Relaxed structures: R-3m PdCoO2(0001) on Im-3m V(111)

9 cells of PdCoO2(0001) on 4 of V(111), with [11-20] along [10-1]; the film is strained by −0.3% and −0.3% in the plane and +0.3% along its normal. The learned potential PET-MAD placed the film on the substrate, for up to three pairs of terminations. DFT then relaxed up to 6 Å on each side of the interface, with the rest of the substrate held and the rest of the film rigid, and the same atoms of each slab alone.

The interface (18 Co, 36 O, 18 Pd and 56 V atoms), relaxed in r2SCAN+rVV10:
128
Lattice="8.4256 0 0 -4.2128 7.2968 0 0 0 35.84" pbc="T T F"
V 0.008 2.427 6.755
V 4.221 2.427 6.755
V -2.098 6.075 6.755
V 2.114 6.075 6.755
V -2.098 3.641 7.54
V 2.115 3.641 7.54
V -4.204 7.29 7.54
V 0.008 7.29 7.54
V 2.112 1.209 8.121
V 6.325 1.209 8.121
V 0.006 4.857 8.121
V 4.219 4.857 8.121
V 0.004 2.43 9.058
V 4.217 2.43 9.058
V -2.102 6.078 9.058
V 2.111 6.078 9.058
V -2.103 3.646 9.935
V 2.109 3.646 9.935
V -4.21 7.295 9.935
V 0.003 7.295 9.935
V 2.107 1.215 10.806
V 6.32 1.215 10.806
V 0.001 4.863 10.806
V 4.214 4.863 10.806
V 0 2.432 11.648
V 4.213 2.432 11.648
V -2.106 6.081 11.648
V 2.106 6.081 11.648
V 4.197 0.022 12.432
V 8.388 0.039 12.468
V 2.065 3.65 12.454
V 6.313 3.648 12.452
V 2.027 1.252 13.343
V 6.276 1.251 13.341
V -0.06 4.899 13.312
V 4.168 4.892 13.287
V 4.151 2.466 14.141
V -2.183 6.125 14.149
V 2.051 6.115 14.152
V -0.067 2.461 14.285
V 4.144 0.039 14.945
V 8.348 0.084 15.045
V 1.992 3.655 15.006
V 6.31 3.65 14.996
V -0.072 4.908 15.848
V 4.141 4.853 15.774
V 1.99 1.248 16.046
V 6.271 1.234 16.021
V 4.173 2.402 16.7
V -2.116 6.13 16.709
V 1.964 6.119 16.719
V -0.077 2.492 16.969
V 4.117 0.098 17.366
V 2.387 3.824 17.412
V 5.951 3.866 17.435
V 4.135 6.773 17.419
Pd -0.075 5.15 18.432
Pd 5.656 0.561 19.034
Pd 2.634 0.588 19.065
Pd 4.163 3.033 19.179
Pd -2.889 5.507 19.23
Pd 2.729 5.489 19.231
Pd -0.058 0.736 19.287
Pd -1.435 2.942 19.285
Pd 1.306 2.961 19.278
O 2.735 0.575 21.277
O 5.567 0.575 21.273
O 4.15 3.003 21.328
O -2.869 5.437 21.339
O -0.064 5.421 21.301
O 2.743 5.436 21.34
O -0.062 0.572 21.371
O -1.464 3.006 21.37
O 1.338 3.007 21.367
Co -0.062 7.05 22.238
Co -0.063 2.195 22.326
Co 2.751 2.187 22.289
Co 5.55 2.186 22.288
Co -1.454 4.635 22.292
Co 1.328 4.635 22.291
Co 4.15 4.622 22.296
Co -2.864 7.058 22.294
Co 2.738 7.058 22.292
O 4.151 1.368 23.239
O -1.452 6.257 23.242
O 1.327 6.257 23.242
O 1.352 1.378 23.26
O 6.949 1.377 23.26
O -0.063 3.825 23.263
O 2.747 3.811 23.259
O 5.553 3.811 23.259
O 4.15 6.247 23.26
Pd 1.343 1.382 25.248
Pd 4.151 1.382 25.248
Pd 6.96 1.382 25.248
Pd -0.062 3.814 25.248
Pd 2.747 3.814 25.248
Pd 5.555 3.814 25.248
Pd -1.466 6.247 25.248
Pd 1.343 6.247 25.248
Pd 4.151 6.247 25.248
O 1.342 1.386 27.211
O 4.15 1.386 27.211
O 6.959 1.386 27.211
O -0.063 3.819 27.211
O 2.746 3.819 27.211
O 5.555 3.819 27.211
O -1.467 6.251 27.211
O 1.342 6.251 27.211
O 4.15 6.251 27.211
Co -0.063 0.577 28.2
Co 2.745 0.577 28.2
Co 5.554 0.577 28.2
Co -1.468 3.009 28.2
Co 1.341 3.009 28.2
Co 4.15 3.009 28.2
Co -2.872 5.441 28.2
Co -0.063 5.441 28.2
Co 2.745 5.441 28.2
O -0.063 2.199 29.069
O 2.746 2.199 29.069
O 5.555 2.199 29.069
O -1.467 4.631 29.069
O 1.342 4.631 29.069
O 4.15 4.631 29.069
O -2.871 7.063 29.069
O -0.062 7.063 29.069
O 2.746 7.063 29.069

The strained slab of R-3m PdCoO2(0001) alone (18 Co, 36 O and 18 Pd atoms), relaxed in r2SCAN+rVV10:
72
Lattice="8.4256 0 0 -4.2128 7.2968 0 0 0 23.04" pbc="T T F"
Pd -0.016 0.444 6.608
Pd 2.793 0.444 6.608
Pd 5.601 0.444 6.608
Pd -1.42 2.876 6.608
Pd 1.389 2.876 6.608
Pd 4.197 2.876 6.608
Pd -2.824 5.308 6.608
Pd -0.016 5.308 6.608
Pd 2.793 5.308 6.608
O -0.011 0.434 8.663
O 2.798 0.434 8.662
O 5.606 0.434 8.663
O -1.415 2.866 8.662
O 1.394 2.866 8.662
O 4.202 2.866 8.662
O -2.819 5.299 8.663
O -0.011 5.299 8.662
O 2.798 5.299 8.662
Co -0.011 2.056 9.623
Co 2.797 2.056 9.623
Co 5.606 2.056 9.623
Co -1.415 4.488 9.623
Co 1.393 4.488 9.622
Co 4.202 4.488 9.622
Co -2.819 6.92 9.623
Co -0.011 6.92 9.623
Co 2.797 6.92 9.623
O 1.393 1.245 10.589
O 4.201 1.245 10.589
O 7.01 1.245 10.589
O -0.011 3.678 10.589
O 2.797 3.678 10.589
O 5.605 3.678 10.589
O -1.416 6.109 10.589
O 1.393 6.109 10.589
O 4.202 6.11 10.589
Pd 1.391 1.246 12.592
Pd 4.199 1.246 12.592
Pd 7.008 1.246 12.592
Pd -0.013 3.679 12.592
Pd 2.795 3.679 12.592
Pd 5.604 3.679 12.592
Pd -1.418 6.111 12.592
Pd 1.391 6.111 12.592
Pd 4.199 6.111 12.592
O 1.39 1.251 14.555
O 4.199 1.251 14.555
O 7.007 1.251 14.555
O -0.014 3.683 14.555
O 2.794 3.683 14.555
O 5.603 3.683 14.555
O -1.418 6.115 14.555
O 1.39 6.115 14.555
O 4.199 6.115 14.555
Co -0.015 0.441 15.545
Co 2.794 0.441 15.545
Co 5.602 0.441 15.545
Co -1.419 2.873 15.545
Co 1.389 2.873 15.545
Co 4.198 2.873 15.545
Co -2.823 5.306 15.545
Co -0.015 5.306 15.545
Co 2.794 5.306 15.545
O -0.014 2.063 16.413
O 2.794 2.063 16.413
O 5.603 2.063 16.413
O -1.418 4.495 16.413
O 1.39 4.495 16.413
O 4.199 4.495 16.413
O -2.823 6.928 16.413
O -0.014 6.928 16.413
O 2.794 6.928 16.413

The interface (18 Co, 36 O, 18 Pd and 56 V atoms), relaxed in r2SCAN+rVV10:
128
Lattice="8.4256 0 0 -4.2128 7.2968 0 0 0 35.84" pbc="T T F"
V 0.008 2.427 6.951
V 4.221 2.427 6.951
V -2.098 6.075 6.951
V 2.114 6.075 6.951
V -2.098 3.641 7.736
V 2.115 3.641 7.736
V -4.204 7.29 7.736
V 0.008 7.29 7.736
V 2.112 1.209 8.317
V 6.325 1.209 8.317
V 0.006 4.857 8.317
V 4.219 4.857 8.317
V 0.004 2.43 9.254
V 4.217 2.43 9.254
V -2.102 6.078 9.254
V 2.111 6.078 9.254
V -2.103 3.646 10.131
V 2.109 3.646 10.131
V -4.21 7.295 10.131
V 0.003 7.295 10.131
V 2.107 1.215 11.002
V 6.32 1.215 11.002
V 0.001 4.863 11.002
V 4.214 4.863 11.002
V 0 2.432 11.843
V 4.213 2.432 11.843
V -2.106 6.081 11.843
V 2.106 6.081 11.843
V 6.291 3.665 12.643
V -0.014 0.027 12.688
V 4.162 0.031 12.689
V 2.077 3.648 12.689
V 6.264 1.233 13.484
V -0.04 4.906 13.481
V 4.146 4.904 13.474
V 2.05 1.252 13.555
V 2.053 6.115 14.308
V 4.12 2.445 14.396
V -0.028 2.452 14.399
V -2.161 6.157 14.393
V 6.261 3.69 14.995
V 4.152 0.036 15.216
V 8.385 0.04 15.214
V 2.054 3.67 15.216
V 6.265 1.22 15.99
V -0.035 4.907 15.987
V 4.133 4.912 15.978
V 2.058 1.246 16.289
V 2.061 6.112 16.874
V -0.012 2.452 17.172
V 4.124 2.452 17.167
V 6.268 3.645 17.24
V -2.159 6.124 17.157
V 4.08 7.26 17.546
V 2.062 3.816 17.551
V 0.06 7.248 17.551
O -0.676 1.284 18.94
O 4.821 1.281 18.937
O 0.639 3.563 18.939
O 3.502 3.562 18.934
O -3.458 6.106 18.931
O -0.82 6.102 18.935
O 2.076 6.075 18.881
O 2.074 1.216 19.054
O 6.289 3.648 19.087
Co 6.287 2.018 20.024
Co -0.727 4.463 20.025
Co 2.075 4.455 20.032
Co 4.876 4.463 20.022
Co 0.671 6.889 20.028
Co 3.479 6.889 20.027
Co 0.688 2.016 20.062
Co 3.462 2.016 20.06
Co -2.138 6.91 20.059
O 0.659 0.397 21.008
O 3.491 0.398 21.008
O 6.287 0.388 20.954
O -0.737 2.838 20.988
O 2.075 2.848 21.011
O 4.886 2.84 20.987
O -2.139 5.266 20.986
O 0.683 5.277 20.956
O 3.467 5.276 20.954
Pd 0.667 0.402 23.007
Pd 3.479 0.405 23.007
Pd 6.284 0.4 22.988
Pd -0.737 2.838 22.998
Pd 2.075 2.84 23.008
Pd 4.887 2.841 22.998
Pd -2.14 5.264 22.997
Pd 0.672 5.274 22.989
Pd 3.478 5.269 22.988
O 0.67 0.404 24.995
O 3.479 0.404 24.995
O 6.288 0.404 24.995
O -0.734 2.837 24.995
O 2.075 2.837 24.995
O 4.883 2.837 24.995
O -2.138 5.269 24.995
O 0.67 5.269 24.995
O 3.479 5.269 24.995
Co 2.074 1.215 25.954
Co 4.883 1.215 25.954
Co 7.691 1.215 25.954
Co 0.67 3.647 25.954
Co 3.479 3.647 25.954
Co 6.287 3.647 25.954
Co -0.734 6.079 25.954
Co 2.074 6.079 25.954
Co 4.883 6.079 25.954
O 0.67 2.026 26.895
O 3.479 2.026 26.895
O 6.287 2.026 26.895
O -0.734 4.459 26.895
O 2.075 4.459 26.895
O 4.883 4.459 26.895
O -2.138 6.891 26.895
O 0.67 6.891 26.895
O 3.479 6.891 26.895
Pd 0.666 2.043 28.962
Pd 3.475 2.043 28.962
Pd 6.283 2.043 28.962
Pd -0.738 4.475 28.962
Pd 2.071 4.475 28.962
Pd 4.879 4.475 28.962
Pd -2.142 6.907 28.962
Pd 0.666 6.907 28.962
Pd 3.475 6.907 28.962

The strained slab of R-3m PdCoO2(0001) alone (18 Co, 36 O and 18 Pd atoms), relaxed in r2SCAN+rVV10:
72
Lattice="8.4256 0 0 -4.2128 7.2968 0 0 0 23.04" pbc="T T F"
O 2.093 1.209 6.591
O 4.902 1.209 6.591
O 7.71 1.209 6.592
O 0.689 3.641 6.591
O 3.498 3.641 6.592
O 6.306 3.641 6.591
O -0.715 6.074 6.592
O 2.093 6.074 6.591
O 4.902 6.074 6.591
Co 0.69 2.02 7.477
Co 3.498 2.019 7.478
Co 6.306 2.019 7.478
Co -0.715 4.452 7.478
Co 2.094 4.452 7.477
Co 4.902 4.452 7.477
Co -2.119 6.884 7.478
Co 0.69 6.884 7.478
Co 3.498 6.884 7.477
O 0.689 0.398 8.465
O 3.498 0.398 8.465
O 6.307 0.398 8.465
O -0.715 2.83 8.465
O 2.094 2.83 8.465
O 4.902 2.83 8.465
O -2.119 5.262 8.465
O 0.69 5.262 8.465
O 3.498 5.262 8.465
Pd 0.69 0.396 10.443
Pd 3.498 0.396 10.443
Pd 6.307 0.396 10.443
Pd -0.715 2.828 10.443
Pd 2.094 2.828 10.443
Pd 4.903 2.828 10.443
Pd -2.119 5.26 10.443
Pd 0.69 5.26 10.443
Pd 3.498 5.26 10.443
O 0.69 0.394 12.446
O 3.498 0.394 12.446
O 6.307 0.394 12.446
O -0.715 2.826 12.446
O 2.094 2.826 12.446
O 4.902 2.826 12.446
O -2.119 5.258 12.446
O 0.69 5.258 12.446
O 3.498 5.258 12.446
Co 2.094 1.204 13.405
Co 4.902 1.204 13.405
Co 7.711 1.204 13.405
Co 0.689 3.636 13.405
Co 3.498 3.636 13.405
Co 6.306 3.636 13.405
Co -0.715 6.069 13.405
Co 2.094 6.069 13.405
Co 4.902 6.069 13.405
O 0.69 2.016 14.347
O 3.498 2.016 14.347
O 6.306 2.016 14.347
O -0.715 4.448 14.347
O 2.094 4.448 14.347
O 4.902 4.448 14.347
O -2.119 6.88 14.347
O 0.689 6.88 14.347
O 3.498 6.88 14.347
Pd 0.686 2.032 16.414
Pd 3.494 2.032 16.414
Pd 6.303 2.032 16.414
Pd -0.719 4.464 16.414
Pd 2.09 4.464 16.414
Pd 4.898 4.464 16.414
Pd -2.123 6.897 16.414
Pd 0.686 6.897 16.414
Pd 3.494 6.897 16.414
